Relaxed structures from a DFT study of these cases:
- the reaction Mo(NtBu)2(NMe2)2 → Mo(NtBu)2(NMe2)* + NMe2* (Mo(NtBu)2(NMe2)2 = bis(tert-butylimido)bis(dimethylamido)molybdenum) on bare TiN(100)
- the reaction Mo(NtBu)2(NMe2)2 → C12H29MoN4* + H* (by C-H scission, with the H going to the surface's N; Mo(NtBu)2(NMe2)2 = bis(tert-butylimido)bis(dimethylamido)molybdenum) on bare TiN(100)
- bis(tert-butylimido)bis(dimethylamido)molybdenum adsorbed on bare TiN(100)

They can include metastable forms and reference structures, such as a clean host or a free molecule. Learned potentials proposed many of the starting structures, and made any amorphous part.

A slab (80 N and 80 Ti atoms), relaxed in r2SCAN+rVV10 with the first 80 atoms held:
160
Lattice="13.3585 0 0 0 13.3585 0 0 0 30" pbc="T T F"
N 0 0 6
N 6.679 0 6
Ti 4.676 0.668 6
Ti 11.355 0.668 6
N 2.672 1.336 6
N 9.351 1.336 6
Ti 0.668 2.004 6
Ti 7.347 2.004 6
N 5.343 2.672 6
N 12.023 2.672 6
Ti 3.34 3.34 6
Ti 10.019 3.34 6
N 1.336 4.008 6
N 8.015 4.008 6
Ti 6.011 4.676 6
Ti 12.691 4.676 6
N 4.008 5.343 6
N 10.687 5.343 6
Ti 2.004 6.011 6
Ti 8.683 6.011 6
N 0 6.679 6
N 6.679 6.679 6
Ti 4.676 7.347 6
Ti 11.355 7.347 6
N 2.672 8.015 6
N 9.351 8.015 6
Ti 0.668 8.683 6
Ti 7.347 8.683 6
N 5.343 9.351 6
N 12.023 9.351 6
Ti 3.34 10.019 6
Ti 10.019 10.019 6
N 1.336 10.687 6
N 8.015 10.687 6
Ti 6.011 11.355 6
Ti 12.691 11.355 6
N 4.008 12.023 6
N 10.687 12.023 6
Ti 2.004 12.691 6
Ti 8.683 12.691 6
Ti 0 0 8.112
Ti 6.679 0 8.112
N 4.676 0.668 8.112
N 11.355 0.668 8.112
Ti 2.672 1.336 8.112
Ti 9.351 1.336 8.112
N 0.668 2.004 8.112
N 7.347 2.004 8.112
Ti 5.343 2.672 8.112
Ti 12.023 2.672 8.112
N 3.34 3.34 8.112
N 10.019 3.34 8.112
Ti 1.336 4.008 8.112
Ti 8.015 4.008 8.112
N 6.011 4.676 8.112
N 12.691 4.676 8.112
Ti 4.008 5.343 8.112
Ti 10.687 5.343 8.112
N 2.004 6.011 8.112
N 8.683 6.011 8.112
Ti 0 6.679 8.112
Ti 6.679 6.679 8.112
N 4.676 7.347 8.112
N 11.355 7.347 8.112
Ti 2.672 8.015 8.112
Ti 9.351 8.015 8.112
N 0.668 8.683 8.112
N 7.347 8.683 8.112
Ti 5.343 9.351 8.112
Ti 12.023 9.351 8.112
N 3.34 10.019 8.112
N 10.019 10.019 8.112
Ti 1.336 10.687 8.112
Ti 8.015 10.687 8.112
N 6.011 11.355 8.112
N 12.691 11.355 8.112
Ti 4.008 12.023 8.112
Ti 10.687 12.023 8.112
N 2.004 12.691 8.112
N 8.683 12.691 8.112
N 0 0 10.239
N 6.679 0.001 10.239
Ti 4.675 0.667 10.227
Ti 11.355 0.668 10.227
N 2.671 1.336 10.239
N 9.351 1.335 10.239
Ti 0.667 2.005 10.226
Ti 7.347 2.005 10.226
N 5.343 2.671 10.239
N 12.022 2.673 10.24
Ti 3.339 3.341 10.226
Ti 10.018 3.339 10.225
N 1.336 4.008 10.239
N 8.015 4.008 10.239
Ti 6.011 4.674 10.226
Ti 12.691 4.676 10.226
N 4.008 5.344 10.239
N 10.687 5.343 10.239
Ti 2.004 6.011 10.226
Ti 8.683 6.012 10.226
N 0 6.68 10.24
N 6.679 6.679 10.239
Ti 4.676 7.348 10.227
Ti 11.355 7.347 10.226
N 2.672 8.015 10.24
N 9.351 8.016 10.239
Ti 0.668 8.683 10.227
Ti 7.347 8.683 10.226
N 5.343 9.351 10.239
N 12.023 9.351 10.239
Ti 3.339 10.019 10.226
Ti 10.02 10.02 10.226
N 1.335 10.687 10.239
N 8.015 10.686 10.239
Ti 6.012 11.354 10.225
Ti 12.69 11.355 10.226
N 4.008 12.022 10.239
N 10.687 12.024 10.239
Ti 2.003 12.69 10.225
Ti 8.682 12.69 10.226
Ti 0 0.001 12.236
Ti 6.68 0 12.236
Ti 2.672 1.335 12.236
Ti 9.351 1.335 12.236
Ti 5.343 2.671 12.236
Ti 12.022 2.672 12.236
Ti 1.336 4.007 12.236
Ti 8.015 4.007 12.236
Ti 4.008 5.345 12.236
Ti 10.687 5.344 12.236
Ti 0 6.679 12.236
Ti 6.681 6.679 12.236
Ti 2.67 8.015 12.236
Ti 9.351 8.016 12.236
Ti 5.342 9.35 12.236
Ti 12.023 9.35 12.236
Ti 1.337 10.688 12.236
Ti 8.015 10.687 12.236
Ti 4.009 12.023 12.236
Ti 10.687 12.023 12.236
N 4.675 0.668 12.391
N 11.355 0.668 12.391
N 0.668 2.004 12.39
N 7.347 2.004 12.39
N 3.34 3.34 12.39
N 10.019 3.339 12.389
N 6.011 4.676 12.39
N 12.69 4.676 12.391
N 2.004 6.011 12.39
N 8.683 6.012 12.391
N 4.676 7.347 12.391
N 11.355 7.347 12.39
N 0.668 8.683 12.391
N 7.348 8.683 12.39
N 3.34 10.019 12.39
N 10.019 10.019 12.39
N 6.011 11.355 12.39
N 12.691 11.355 12.39
N 2.004 12.691 12.39
N 8.683 12.691 12.391

A slab (12 C, 30 H, 1 Mo, 84 N and 80 Ti atoms), relaxed in r2SCAN+rVV10 with the first 80 atoms held:
207
Lattice="13.3585 0 0 0 13.3585 0 0 0 30" pbc="T T F"
N 0 0 6
N 6.679 0 6
Ti 4.676 0.668 6
Ti 11.355 0.668 6
N 2.672 1.336 6
N 9.351 1.336 6
Ti 0.668 2.004 6
Ti 7.347 2.004 6
N 5.343 2.672 6
N 12.023 2.672 6
Ti 3.34 3.34 6
Ti 10.019 3.34 6
N 1.336 4.008 6
N 8.015 4.008 6
Ti 6.011 4.676 6
Ti 12.691 4.676 6
N 4.008 5.343 6
N 10.687 5.343 6
Ti 2.004 6.011 6
Ti 8.683 6.011 6
N 0 6.679 6
N 6.679 6.679 6
Ti 4.676 7.347 6
Ti 11.355 7.347 6
N 2.672 8.015 6
N 9.351 8.015 6
Ti 0.668 8.683 6
Ti 7.347 8.683 6
N 5.343 9.351 6
N 12.023 9.351 6
Ti 3.34 10.019 6
Ti 10.019 10.019 6
N 1.336 10.687 6
N 8.015 10.687 6
Ti 6.011 11.355 6
Ti 12.691 11.355 6
N 4.008 12.023 6
N 10.687 12.023 6
Ti 2.004 12.691 6
Ti 8.683 12.691 6
Ti 0 0 8.112
Ti 6.679 0 8.112
N 4.676 0.668 8.112
N 11.355 0.668 8.112
Ti 2.672 1.336 8.112
Ti 9.351 1.336 8.112
N 0.668 2.004 8.112
N 7.347 2.004 8.112
Ti 5.343 2.672 8.112
Ti 12.023 2.672 8.112
N 3.34 3.34 8.112
N 10.019 3.34 8.112
Ti 1.336 4.008 8.112
Ti 8.015 4.008 8.112
N 6.011 4.676 8.112
N 12.691 4.676 8.112
Ti 4.008 5.343 8.112
Ti 10.687 5.343 8.112
N 2.004 6.011 8.112
N 8.683 6.011 8.112
Ti 0 6.679 8.112
Ti 6.679 6.679 8.112
N 4.676 7.347 8.112
N 11.355 7.347 8.112
Ti 2.672 8.015 8.112
Ti 9.351 8.015 8.112
N 0.668 8.683 8.112
N 7.347 8.683 8.112
Ti 5.343 9.351 8.112
Ti 12.023 9.351 8.112
N 3.34 10.019 8.112
N 10.019 10.019 8.112
Ti 1.336 10.687 8.112
Ti 8.015 10.687 8.112
N 6.011 11.355 8.112
N 12.691 11.355 8.112
Ti 4.008 12.023 8.112
Ti 10.687 12.023 8.112
N 2.004 12.691 8.112
N 8.683 12.691 8.112
N 0.001 0.005 10.236
N 6.68 0.002 10.236
Ti 4.672 0.66 10.228
Ti 11.356 0.675 10.227
N 2.674 1.336 10.236
N 9.353 1.346 10.238
Ti 0.674 2.006 10.226
Ti 7.35 2.016 10.215
N 5.347 2.679 10.239
N 12.016 2.677 10.238
Ti 3.345 3.34 10.228
Ti 10.005 3.387 10.226
N 1.331 4.012 10.24
Ti 6.051 4.705 10.226
Ti 12.663 4.684 10.229
N 4.017 5.342 10.238
Ti 2.004 6.011 10.227
N 13.35 6.682 10.238
Ti 4.703 7.34 10.229
Ti 11.316 7.317 10.225
N 2.676 8.011 10.24
Ti 7.361 8.636 10.226
Ti 0.662 8.685 10.228
N 5.349 9.347 10.238
N 12.019 9.344 10.239
Ti 3.332 10.018 10.227
Ti 10.017 10.009 10.215
N 1.333 10.687 10.236
N 8.013 10.676 10.238
Ti 6.012 11.347 10.225
Ti 12.693 11.364 10.226
N 4.007 12.017 10.236
N 10.686 12.023 10.236
Ti 2.003 12.69 10.224
Ti 8.682 12.69 10.228
N 8.015 4.007 10.251
N 10.683 5.345 10.252
Ti 8.683 6.012 10.325
N 6.684 6.678 10.252
N 9.351 8.017 10.251
Ti 13.356 0 12.235
Ti 2.67 1.334 12.235
Ti 9.349 1.31 12.227
Ti 5.328 2.652 12.227
Ti 12.029 2.672 12.229
Ti 1.355 4.004 12.23
Ti 4.003 5.349 12.229
Ti 0.005 6.674 12.228
Ti 2.652 8.019 12.23
Ti 5.336 9.351 12.229
Ti 12.038 9.37 12.227
Ti 1.338 10.688 12.235
Ti 8.018 10.713 12.226
Ti 4.01 12.024 12.235
Ti 10.692 12.034 12.227
Ti 6.674 13.348 12.227
N 7.34 1.984 12.331
N 10.029 3.325 12.319
N 5.995 4.668 12.319
N 8.683 6.012 12.349
N 11.371 7.355 12.319
N 7.337 8.698 12.319
N 10.026 10.039 12.331
N 4.677 0.665 12.395
N 11.356 0.674 12.392
N 0.671 2.006 12.389
N 3.343 3.339 12.394
Ti 8.01 3.991 12.426
N 12.711 4.669 12.355
N 2.004 6.011 12.392
N 4.655 7.354 12.355
Ti 9.356 8.032 12.425
N 0.664 8.685 12.394
N 3.337 10.018 12.39
N 6.01 11.35 12.39
N 12.69 11.358 12.394
N 2.004 12.691 12.388
N 8.683 12.691 12.4
Ti 10.694 5.342 12.652
Ti 6.672 6.681 12.652
Mo 8.683 6.011 14.409
N 7.97 3.865 14.549
N 9.397 8.158 14.549
N 10.614 5.369 14.584
N 6.751 6.652 14.583
H 9.847 2.961 14.67
H 5.925 4.261 14.668
H 11.442 7.762 14.667
H 7.52 9.062 14.67
H 8.467 1.837 14.816
H 6.359 2.536 14.816
H 12.468 3.399 14.77
H 13.292 5.807 14.765
H 4.077 6.207 14.765
H 4.891 8.619 14.77
H 11.008 9.487 14.816
H 8.899 10.186 14.816
C 8.854 2.839 15.081
C 6.648 3.571 15.08
C 10.719 8.452 15.08
C 8.513 9.183 15.081
C 11.997 3.625 15.733
C 11.484 5.083 15.732
C 12.774 5.935 15.722
C 4.594 6.086 15.724
C 5.882 6.94 15.732
C 5.368 8.397 15.732
H 11.217 2.896 15.933
H 4.777 5.032 15.905
H 12.592 6.99 15.897
H 6.147 9.127 15.925
H 8.905 2.867 16.18
H 6.622 3.625 16.179
H 10.745 8.398 16.179
H 8.461 9.156 16.18
H 12.764 3.502 16.502
H 0.096 5.586 16.503
H 3.912 6.438 16.502
H 4.605 8.521 16.504
C 10.713 5.347 17.032
C 6.655 6.678 17.031
H 9.825 4.71 17.08
H 6.978 5.635 17.075
H 10.393 6.391 17.077
H 7.54 7.319 17.079
H 11.322 5.142 17.917
H 6.045 6.88 17.916

A slab (12 C, 30 H, 1 Mo, 84 N and 80 Ti atoms), relaxed in r2SCAN+rVV10 with the first 80 atoms held:
207
Lattice="13.3585 0 0 0 13.3585 0 0 0 30" pbc="T T F"
N 0 0 6
N 6.679 0 6
Ti 4.676 0.668 6
Ti 11.355 0.668 6
N 2.672 1.336 6
N 9.351 1.336 6
Ti 0.668 2.004 6
Ti 7.347 2.004 6
N 5.343 2.672 6
N 12.023 2.672 6
Ti 3.34 3.34 6
Ti 10.019 3.34 6
N 1.336 4.008 6
N 8.015 4.008 6
Ti 6.011 4.676 6
Ti 12.691 4.676 6
N 4.008 5.343 6
N 10.687 5.343 6
Ti 2.004 6.011 6
Ti 8.683 6.011 6
N 0 6.679 6
N 6.679 6.679 6
Ti 4.676 7.347 6
Ti 11.355 7.347 6
N 2.672 8.015 6
N 9.351 8.015 6
Ti 0.668 8.683 6
Ti 7.347 8.683 6
N 5.343 9.351 6
N 12.023 9.351 6
Ti 3.34 10.019 6
Ti 10.019 10.019 6
N 1.336 10.687 6
N 8.015 10.687 6
Ti 6.011 11.355 6
Ti 12.691 11.355 6
N 4.008 12.023 6
N 10.687 12.023 6
Ti 2.004 12.691 6
Ti 8.683 12.691 6
Ti 0 0 8.112
Ti 6.679 0 8.112
N 4.676 0.668 8.112
N 11.355 0.668 8.112
Ti 2.672 1.336 8.112
Ti 9.351 1.336 8.112
N 0.668 2.004 8.112
N 7.347 2.004 8.112
Ti 5.343 2.672 8.112
Ti 12.023 2.672 8.112
N 3.34 3.34 8.112
N 10.019 3.34 8.112
Ti 1.336 4.008 8.112
Ti 8.015 4.008 8.112
N 6.011 4.676 8.112
N 12.691 4.676 8.112
Ti 4.008 5.343 8.112
Ti 10.687 5.343 8.112
N 2.004 6.011 8.112
N 8.683 6.011 8.112
Ti 0 6.679 8.112
Ti 6.679 6.679 8.112
N 4.676 7.347 8.112
N 11.355 7.347 8.112
Ti 2.672 8.015 8.112
Ti 9.351 8.015 8.112
N 0.668 8.683 8.112
N 7.347 8.683 8.112
Ti 5.343 9.351 8.112
Ti 12.023 9.351 8.112
N 3.34 10.019 8.112
N 10.019 10.019 8.112
Ti 1.336 10.687 8.112
Ti 8.015 10.687 8.112
N 6.011 11.355 8.112
N 12.691 11.355 8.112
Ti 4.008 12.023 8.112
Ti 10.687 12.023 8.112
N 2.004 12.691 8.112
N 8.683 12.691 8.112
N 6.685 0 10.241
Ti 4.669 0.673 10.228
N 2.666 1.338 10.229
Ti 0.65 1.976 10.227
Ti 7.379 1.994 10.227
N 5.348 2.671 10.235
Ti 3.331 3.343 10.22
Ti 10.015 3.303 10.224
N 1.33 4.005 10.237
N 8.016 4.006 10.233
Ti 6.009 4.678 10.228
Ti 12.69 4.683 10.219
N 4.006 5.345 10.236
N 10.683 5.335 10.239
Ti 2.005 6.019 10.223
Ti 8.682 6.005 10.223
N -0.001 6.683 10.234
N 6.68 6.677 10.235
Ti 4.677 7.35 10.224
Ti 11.355 7.348 10.223
N 2.672 8.019 10.237
N 9.352 8.023 10.237
Ti 0.666 8.685 10.231
Ti 7.342 8.676 10.224
N 5.347 9.353 10.237
N 12.025 9.36 10.237
Ti 3.347 10.017 10.227
Ti 10.028 10.052 10.228
N 1.332 10.688 10.238
N 8.018 10.695 10.243
Ti 6.019 11.357 10.232
Ti 12.679 11.391 10.22
N 4.008 12.025 10.236
Ti 1.993 12.695 10.21
Ti 8.719 12.717 10.223
N 13.351 0.003 10.262
N 9.355 1.335 10.259
N 12.018 2.661 10.273
N 10.689 12.017 10.251
Ti 11.324 0.642 10.355
Ti 6.666 0.01 12.237
Ti 2.681 1.344 12.231
Ti 5.323 2.683 12.22
Ti 1.345 4.016 12.226
Ti 8.011 4.011 12.232
Ti 4.007 5.346 12.233
Ti 10.683 5.366 12.228
Ti 0 6.68 12.232
Ti 6.68 6.68 12.234
Ti 2.671 8.017 12.235
Ti 9.344 8.006 12.223
Ti 12.025 9.334 12.231
Ti 5.343 9.354 12.235
Ti 1.35 10.678 12.229
Ti 8.007 10.684 12.234
Ti 4.018 12.023 12.227
N 0.673 2.023 12.333
N 7.32 2.019 12.318
Ti 12.036 2.722 12.289
N 10.018 3.368 12.337
N 10.007 9.995 12.337
N 12.718 11.34 12.319
N 2.022 12.69 12.328
N 8.655 12.676 12.321
Ti 0.045 -0.001 12.447
N 11.359 0.647 12.405
N 4.675 0.674 12.385
N 3.335 3.348 12.39
N 6.006 4.677 12.386
N 12.692 4.68 12.396
N 2.005 6.016 12.387
N 8.682 6.013 12.389
N 4.675 7.348 12.388
N 11.352 7.35 12.39
N 0.672 8.684 12.393
N 7.347 8.682 12.389
N 3.344 10.021 12.392
N 6.013 11.356 12.392
Ti 10.71 11.997 12.542
Ti 9.351 1.34 12.626
N 0.208 0.032 14.542
Mo 11.117 0.667 14.509
H 2.186 0.82 14.548
H 6.415 1.276 14.475
H 7.442 3.392 14.499
N 10.807 12.085 14.497
N 9.27 1.342 14.56
H 10.725 9.32 14.552
H 0.878 2.011 14.843
H 8.606 10.525 14.767
H 13.214 11.346 14.777
H 1.588 11.792 14.755
H 10.793 3.679 14.917
C 1.192 0.986 15.027
C 0.575 12.095 15.09
H 7.205 13.18 15.116
C 6.973 0.868 15.321
C 11.123 9.808 15.445
H 12.211 9.861 15.374
C 7.891 3.175 15.475
C 8.26 1.684 15.566
H 8.757 3.815 15.627
C 10.485 11.196 15.618
H 12.316 4.081 15.741
C 8.966 10.997 15.689
N 11.746 2.054 15.834
C 11.407 3.458 15.792
H 8.463 11.953 15.811
H 1.387 0.86 16.099
H 6.313 0.904 16.192
H 7.135 3.43 16.224
H 0.619 12.111 16.19
H 10.881 9.174 16.303
H 8.691 10.342 16.52
H 10.853 3.775 16.692
C 10.976 11.785 16.947
C 8.726 1.398 16.999
C 12.474 1.755 17.043
H 12.065 11.772 16.992
H 12.797 0.715 17.061
H 10.643 12.817 17.067
H 8.833 0.326 17.163
H 9.683 1.877 17.201
H 0 2.399 17.165
H 7.989 1.77 17.715
H 10.594 11.207 17.792
H 11.837 1.921 17.928

A slab (12 C, 30 H, 1 Mo, 84 N and 80 Ti atoms), relaxed in r2SCAN+rVV10 with the first 80 atoms held:
207
Lattice="13.3585 0 0 0 13.3585 0 0 0 30" pbc="T T F"
N 0 0 6
N 6.679 0 6
Ti 4.676 0.668 6
Ti 11.355 0.668 6
N 2.672 1.336 6
N 9.351 1.336 6
Ti 0.668 2.004 6
Ti 7.347 2.004 6
N 5.343 2.672 6
N 12.023 2.672 6
Ti 3.34 3.34 6
Ti 10.019 3.34 6
N 1.336 4.008 6
N 8.015 4.008 6
Ti 6.011 4.676 6
Ti 12.691 4.676 6
N 4.008 5.343 6
N 10.687 5.343 6
Ti 2.004 6.011 6
Ti 8.683 6.011 6
N 0 6.679 6
N 6.679 6.679 6
Ti 4.676 7.347 6
Ti 11.355 7.347 6
N 2.672 8.015 6
N 9.351 8.015 6
Ti 0.668 8.683 6
Ti 7.347 8.683 6
N 5.343 9.351 6
N 12.023 9.351 6
Ti 3.34 10.019 6
Ti 10.019 10.019 6
N 1.336 10.687 6
N 8.015 10.687 6
Ti 6.011 11.355 6
Ti 12.691 11.355 6
N 4.008 12.023 6
N 10.687 12.023 6
Ti 2.004 12.691 6
Ti 8.683 12.691 6
Ti 0 0 8.112
Ti 6.679 0 8.112
N 4.676 0.668 8.112
N 11.355 0.668 8.112
Ti 2.672 1.336 8.112
Ti 9.351 1.336 8.112
N 0.668 2.004 8.112
N 7.347 2.004 8.112
Ti 5.343 2.672 8.112
Ti 12.023 2.672 8.112
N 3.34 3.34 8.112
N 10.019 3.34 8.112
Ti 1.336 4.008 8.112
Ti 8.015 4.008 8.112
N 6.011 4.676 8.112
N 12.691 4.676 8.112
Ti 4.008 5.343 8.112
Ti 10.687 5.343 8.112
N 2.004 6.011 8.112
N 8.683 6.011 8.112
Ti 0 6.679 8.112
Ti 6.679 6.679 8.112
N 4.676 7.347 8.112
N 11.355 7.347 8.112
Ti 2.672 8.015 8.112
Ti 9.351 8.015 8.112
N 0.668 8.683 8.112
N 7.347 8.683 8.112
Ti 5.343 9.351 8.112
Ti 12.023 9.351 8.112
N 3.34 10.019 8.112
N 10.019 10.019 8.112
Ti 1.336 10.687 8.112
Ti 8.015 10.687 8.112
N 6.011 11.355 8.112
N 12.691 11.355 8.112
Ti 4.008 12.023 8.112
Ti 10.687 12.023 8.112
N 2.004 12.691 8.112
N 8.683 12.691 8.112
N 6.672 0.001 10.231
Ti 4.646 0.672 10.219
Ti 11.377 0.661 10.223
N 9.354 1.335 10.234
Ti 0.686 1.976 10.231
Ti 7.341 2.006 10.215
N 5.34 2.673 10.231
N 12.027 2.669 10.234
Ti 3.33 3.318 10.23
Ti 10.013 3.345 10.225
N 1.335 4.004 10.239
N 8.012 4.008 10.235
Ti 6.013 4.68 10.224
Ti 12.69 4.668 10.224
N 4.005 5.341 10.24
N 10.689 5.342 10.235
Ti 2.007 6.024 10.227
Ti 8.686 6.011 10.222
N 0.001 6.686 10.238
N 6.678 6.681 10.238
Ti 11.353 7.342 10.222
Ti 4.669 7.357 10.231
N 2.673 8.018 10.23
N 9.356 8.015 10.236
Ti 0.686 8.714 10.238
Ti 7.357 8.678 10.221
N 5.34 9.354 10.236
N 12.028 9.355 10.243
Ti 3.305 10.025 10.224
Ti 10.02 10.021 10.224
N 8.017 10.686 10.233
Ti 6.014 11.351 10.222
Ti 12.734 11.365 10.229
N 10.696 12.02 10.234
Ti 8.683 12.689 10.222
N 13.357 0.002 10.255
N 2.667 1.327 10.268
N 1.34 10.693 10.267
N 3.999 12.022 10.254
Ti 1.976 12.689 10.332
Ti 6.694 0.001 12.219
Ti 9.341 1.339 12.221
Ti 5.352 2.675 12.221
Ti 12.011 2.687 12.224
Ti 1.338 4.017 12.226
Ti 8.016 4.007 12.232
Ti 4.011 5.349 12.231
Ti 10.685 5.344 12.232
Ti 6.681 6.679 12.233
Ti 13.35 6.665 12.224
Ti 9.354 8.018 12.233
Ti 5.363 9.344 12.222
Ti 12.03 9.347 12.228
Ti 8.011 10.687 12.231
Ti 10.656 12.017 12.223
N 4.7 0.668 12.31
N 11.316 0.676 12.313
Ti 2.669 8.013 12.253
N 3.366 10.013 12.318
N 12.681 11.335 12.333
Ti 4.045 12.008 12.251
Ti 13.33 0.001 12.401
Ti 2.689 1.335 12.435
N 0.659 2.029 12.359
N 7.344 2.005 12.387
N 10.015 3.338 12.393
N 3.351 3.351 12.37
N 6.013 4.678 12.388
N 12.689 4.677 12.393
N 2.003 6.008 12.388
N 8.683 6.012 12.388
N 4.685 7.348 12.386
N 11.355 7.346 12.389
N 0.653 8.671 12.358
N 7.352 8.682 12.39
N 10.022 10.017 12.389
N 6.015 11.355 12.403
N 8.683 12.692 12.394
N 2.012 12.692 12.476
Ti 1.365 10.698 12.581
H 1.614 8.046 14.387
H 3.359 8.553 14.427
N 12.961 13.309 14.536
N 2.934 1.177 14.585
N 1.663 10.827 14.564
H 11.511 1.46 14.715
H 13.192 2.044 14.687
H 10.999 12.547 14.744
H 12.307 11.318 14.785
Mo 1.602 12.776 14.832
H 4.575 13.206 14.77
H 5.009 1.554 14.889
H 1.569 2.768 14.877
C 2.424 8.46 14.993
C 4.233 0.814 15.15
C 12.54 1.254 15.052
H 3.269 3.206 15.064
C 12.028 12.323 15.087
C 2.53 2.415 15.253
C 2.011 9.818 15.586
H 2.621 7.748 15.798
H 13.345 9.114 15.823
H 4.073 10.434 15.783
H 12.543 1.27 16.143
H 4.18 0.752 16.241
H 12.011 12.376 16.184
H 2.445 2.276 16.337
C 0.767 9.564 16.444
C 3.207 10.276 16.434
N 1.56 13.021 16.591
H 0.388 10.499 16.845
H 2.991 11.21 16.943
H 3.469 9.513 17.172
H 0.983 8.881 17.271
H 0.826 2.03 17.683
C 1.491 13.33 18.002
H 12.883 0.9 18.098
H 3.263 1.24 18.113
C 0.565 1.164 18.291
H 3.603 12.87 18.291
H 13.31 11.859 18.447
C 2.895 0.305 18.535
H 1.599 11.256 18.684
C 0.952 12.126 18.79
H 0.649 1.444 19.344
H 2.859 0.414 19.622
H 0.89 12.384 19.85

A slab (12 C, 30 H, 1 Mo, 84 N and 80 Ti atoms), relaxed in r2SCAN+rVV10 with the first 80 atoms held:
207
Lattice="13.3585 0 0 0 13.3585 0 0 0 30" pbc="T T F"
N 0 0 6
N 6.679 0 6
Ti 4.676 0.668 6
Ti 11.355 0.668 6
N 2.672 1.336 6
N 9.351 1.336 6
Ti 0.668 2.004 6
Ti 7.347 2.004 6
N 5.343 2.672 6
N 12.023 2.672 6
Ti 3.34 3.34 6
Ti 10.019 3.34 6
N 1.336 4.008 6
N 8.015 4.008 6
Ti 6.011 4.676 6
Ti 12.691 4.676 6
N 4.008 5.343 6
N 10.687 5.343 6
Ti 2.004 6.011 6
Ti 8.683 6.011 6
N 0 6.679 6
N 6.679 6.679 6
Ti 4.676 7.347 6
Ti 11.355 7.347 6
N 2.672 8.015 6
N 9.351 8.015 6
Ti 0.668 8.683 6
Ti 7.347 8.683 6
N 5.343 9.351 6
N 12.023 9.351 6
Ti 3.34 10.019 6
Ti 10.019 10.019 6
N 1.336 10.687 6
N 8.015 10.687 6
Ti 6.011 11.355 6
Ti 12.691 11.355 6
N 4.008 12.023 6
N 10.687 12.023 6
Ti 2.004 12.691 6
Ti 8.683 12.691 6
Ti 0 0 8.112
Ti 6.679 0 8.112
N 4.676 0.668 8.112
N 11.355 0.668 8.112
Ti 2.672 1.336 8.112
Ti 9.351 1.336 8.112
N 0.668 2.004 8.112
N 7.347 2.004 8.112
Ti 5.343 2.672 8.112
Ti 12.023 2.672 8.112
N 3.34 3.34 8.112
N 10.019 3.34 8.112
Ti 1.336 4.008 8.112
Ti 8.015 4.008 8.112
N 6.011 4.676 8.112
N 12.691 4.676 8.112
Ti 4.008 5.343 8.112
Ti 10.687 5.343 8.112
N 2.004 6.011 8.112
N 8.683 6.011 8.112
Ti 0 6.679 8.112
Ti 6.679 6.679 8.112
N 4.676 7.347 8.112
N 11.355 7.347 8.112
Ti 2.672 8.015 8.112
Ti 9.351 8.015 8.112
N 0.668 8.683 8.112
N 7.347 8.683 8.112
Ti 5.343 9.351 8.112
Ti 12.023 9.351 8.112
N 3.34 10.019 8.112
N 10.019 10.019 8.112
Ti 1.336 10.687 8.112
Ti 8.015 10.687 8.112
N 6.011 11.355 8.112
N 12.691 11.355 8.112
Ti 4.008 12.023 8.112
Ti 10.687 12.023 8.112
N 2.004 12.691 8.112
N 8.683 12.691 8.112
N 6.682 0.002 10.237
Ti 4.676 0.667 10.221
Ti 11.391 0.693 10.225
N 9.359 1.333 10.239
Ti 7.348 2.006 10.226
N 5.337 2.673 10.238
N 12.02 2.673 10.243
Ti 3.312 3.335 10.222
Ti 10.052 3.329 10.229
N 8.022 4.006 10.241
Ti 12.705 4.634 10.225
Ti 6.008 4.676 10.225
N 4.006 5.341 10.234
N 10.693 5.338 10.238
Ti 2.001 5.996 10.216
Ti 8.679 6.012 10.229
N -0.001 6.671 10.24
N 6.679 6.679 10.237
Ti 11.355 7.34 10.227
Ti 4.68 7.35 10.228
N 2.672 8.012 10.238
N 9.352 8.012 10.236
Ti 0.671 8.686 10.226
Ti 7.349 8.683 10.226
N 5.345 9.354 10.237
N 12.025 9.352 10.237
Ti 3.342 10.025 10.223
Ti 10.018 10.012 10.226
N 1.337 10.693 10.233
N 8.019 10.685 10.238
Ti 6.019 11.354 10.225
Ti 12.695 11.37 10.215
N 4.006 12.025 10.239
N 10.689 12.03 10.242
Ti 1.984 12.712 10.221
Ti 8.684 12.691 10.235
N 0.002 0.001 10.251
N 2.657 1.341 10.289
Ti 0.641 2.013 10.335
N 1.336 4.007 10.251
Ti 6.684 0 12.235
Ti 9.345 1.335 12.232
Ti 5.354 2.67 12.229
Ti 8.001 4.011 12.23
Ti 10.682 5.349 12.232
Ti 4.019 5.353 12.23
Ti 0.006 6.695 12.23
Ti 6.685 6.679 12.235
Ti 2.676 8.025 12.227
Ti 9.354 8.015 12.235
Ti 5.343 9.35 12.235
Ti 12.022 9.339 12.227
Ti 1.338 10.673 12.229
Ti 8.016 10.687 12.236
Ti 4.016 12.018 12.229
Ti 10.682 12.007 12.232
N 11.339 0.651 12.319
N 3.367 3.346 12.321
N 12.688 4.697 12.32
N 2.013 6.033 12.326
N 12.685 11.333 12.326
N 2.024 12.67 12.322
N 4.676 0.667 12.403
Ti 2.698 1.328 12.359
N 0.627 2.018 12.377
N 7.35 2.004 12.391
N 10.004 3.344 12.352
Ti 1.358 4.011 12.423
N 6.013 4.676 12.391
N 8.682 6.009 12.39
N 11.356 7.342 12.392
N 4.677 7.351 12.391
N 0.671 8.682 12.395
N 7.349 8.682 12.388
N 3.347 10.021 12.389
N 10.022 10.017 12.392
N 6.017 11.354 12.389
N 8.687 12.689 12.394
Ti 0.02 13.342 12.423
Ti 12.018 2.675 12.64
Mo 0.797 1.957 14.544
N 12.163 2.622 14.548
N 1.434 4.15 14.529
N -0.001 13.189 14.532
H 11.31 0.184 14.658
H 9.476 2.17 14.667
H 3.462 3.636 14.738
H 10.27 4.583 14.665
H 12.936 5.081 14.669
H 3.137 5.398 14.673
H 0.645 11.176 14.662
H 0.971 6.186 14.822
H 11.775 11.827 14.826
H 1.941 12.412 14.798
C 2.771 4.414 15.039
C 0.574 5.185 15.077
C 0.912 12.181 15.056
C 12.048 12.87 15.074
H 4.509 0.975 15.415
C 9.973 2.061 15.639
C 10.738 4.379 15.636
C 11.256 2.923 15.673
H 10.16 1.011 15.837
N 1.965 1.591 15.827
H 11.514 5.112 15.829
H 4.573 2.613 16.09
H 2.772 4.487 16.133
H 0.828 12.107 16.144
H 0.526 5.138 16.174
H 12.031 12.945 16.171
C 4.373 1.567 16.324
H 9.268 2.416 16.394
H 9.963 4.516 16.394
H 3.115 12.563 16.67
C 2.947 1.374 16.864
C 11.96 2.694 17.015
H 5.108 1.243 17.066
H 12.295 1.658 17.098
H 12.842 3.332 17.096
C 2.848 13.303 17.424
H 2.734 3.374 17.712
H 11.29 2.913 17.85
H 1.837 13.1 17.777
C 2.672 2.335 18.031
H 3.536 13.198 18.266
H 1.669 2.16 18.425
H 3.396 2.177 18.833
